Relaxed surfaces of NaIrS2 (R-3m)

Miller indices refer to the conventional cell with roughly a = 3.7 Å, c = 18.6 Å. A slab's termination, or an adsorbate's site, needn't be the most stable one. Unless it was free, the lattice is the bulk crystal's, which may come from another functional.

A (0001) slab (6 Ir, 6 Na and 12 S atoms), relaxed in r2SCAN:
24
Lattice="3.6448 0 0 0 6.313 0 0 0 33.3344" pbc="T T F"
Na 0 0.002 7.813
S 0 2.128 9.323
S 1.822 5.245 9.349
Ir 1.822 1.06 10.487
Ir 0 4.207 10.492
S 1.822 3.157 11.648
S 0 0.004 11.662
Na 0 2.101 13.583
Na 1.822 5.267 13.579
S 1.822 1.053 15.507
S 0 4.208 15.506
Ir 0 0 16.667
Ir 1.822 3.156 16.667
S 0 2.105 17.829
S 1.822 5.26 17.827
Na 1.822 1.046 19.756
Na 0 4.212 19.751
S 1.822 3.155 21.686
S 0 6.309 21.672
Ir 0 2.106 22.842
Ir 1.822 5.253 22.847
S 1.822 1.068 23.985
S 0 4.185 24.012
Na 0 6.311 25.521

A (0001) slab (3 Ir, 3 Na and 6 S atoms), relaxed in r2SCAN with the first 4 atoms held:
12
Lattice="3.6448 0 0 -1.8224 3.1565 0 0 0 31.4095" pbc="T T F"
S 0 2.104 13.581
Ir 1.822 1.052 14.742
S 0 0 15.903
Na 0 2.104 17.828
S 0 0 7.422
Ir 0 2.104 8.523
S 1.822 1.052 9.732
Na 0 0 11.595
S 1.822 1.052 19.81
Ir 0 0 20.982
S 0 2.104 22.138
Na 1.822 1.052 23.999

A (10-14) slab (6 Ir, 6 Na and 12 S atoms), relaxed in r2SCAN:
24
Lattice="3.6448 0 0 0 7.4699 0 0 0 28.2896" pbc="T T F"
S 0 4.307 7.437
Na 1.822 2.12 7.521
Ir 1.822 5.783 7.755
S 0 7.361 7.841
S 1.822 6.096 10.007
Na 0 3.857 10.173
Ir 0 0.115 10.26
S 1.822 1.688 10.454
S 0 0.391 12.654
Ir 1.822 1.943 12.846
Na 1.822 5.675 12.848
S 0 3.497 13.046
S 1.822 2.194 15.244
Na 0 0.017 15.442
Ir 0 3.748 15.443
S 1.822 5.301 15.636
S 0 4.004 17.836
Ir 1.822 5.576 18.03
Na 1.822 1.835 18.117
S 0 7.066 18.283
S 1.822 5.8 20.448
Ir 0 7.379 20.535
Na 0 3.571 20.769
S 1.822 1.384 20.852

A (10-17) slab (14 Ir, 14 Na and 28 S atoms), relaxed in r2SCAN:
56
Lattice="7.2896 0 0 -1.8224 9.609 0 0 0 29.011" pbc="T T F"
Na 5.466 9.192 7.509
S 0.014 7.447 8.232
S 3.629 7.448 8.237
Ir 1.822 5.927 8.593
Ir 5.466 5.931 8.599
S 0.002 4.408 8.674
S 3.641 4.422 8.679
Na 1.856 2.467 9.477
Na 5.433 2.471 9.478
S -0.001 0.362 10.215
S 3.646 0.36 10.233
Ir 0.004 8.389 10.473
Ir 3.64 8.388 10.475
S 1.82 6.896 10.653
S 5.469 6.891 10.655
Na -0.001 4.8 11.429
Na 3.646 4.815 11.437
S 1.826 2.788 12.271
S 5.463 2.788 12.271
Ir 0 1.245 12.477
Ir 3.645 1.231 12.48
S -0.003 9.301 12.7
S 3.647 9.301 12.702
Na 1.825 7.261 13.515
Na 5.465 7.257 13.514
S 0 5.218 14.296
S 3.644 5.213 14.279
Ir 1.821 3.663 14.506
Ir 5.468 3.664 14.505
S 0 2.109 14.715
S 3.645 2.114 14.732
Na 1.825 0.07 15.497
Na 5.465 0.066 15.496
S 1.82 7.634 16.309
S 5.47 7.635 16.311
Ir 0 6.082 16.534
Ir 3.645 6.096 16.531
S 1.827 4.539 16.74
S 5.463 4.539 16.74
Na 0.001 2.526 17.582
Na 3.644 2.512 17.574
S 1.821 0.435 18.356
S 5.47 0.431 18.358
Ir 1.827 8.548 18.536
Ir 5.464 8.547 18.538
S 0.001 6.965 18.796
S 3.644 6.967 18.778
Na 1.857 4.856 19.533
Na 5.434 4.86 19.534
S -0.002 2.919 20.337
S 3.649 2.905 20.332
Ir 1.823 1.396 20.412
Ir 5.468 1.4 20.418
S 1.838 9.488 20.774
S 5.453 9.489 20.779
Na 0.001 7.744 21.502
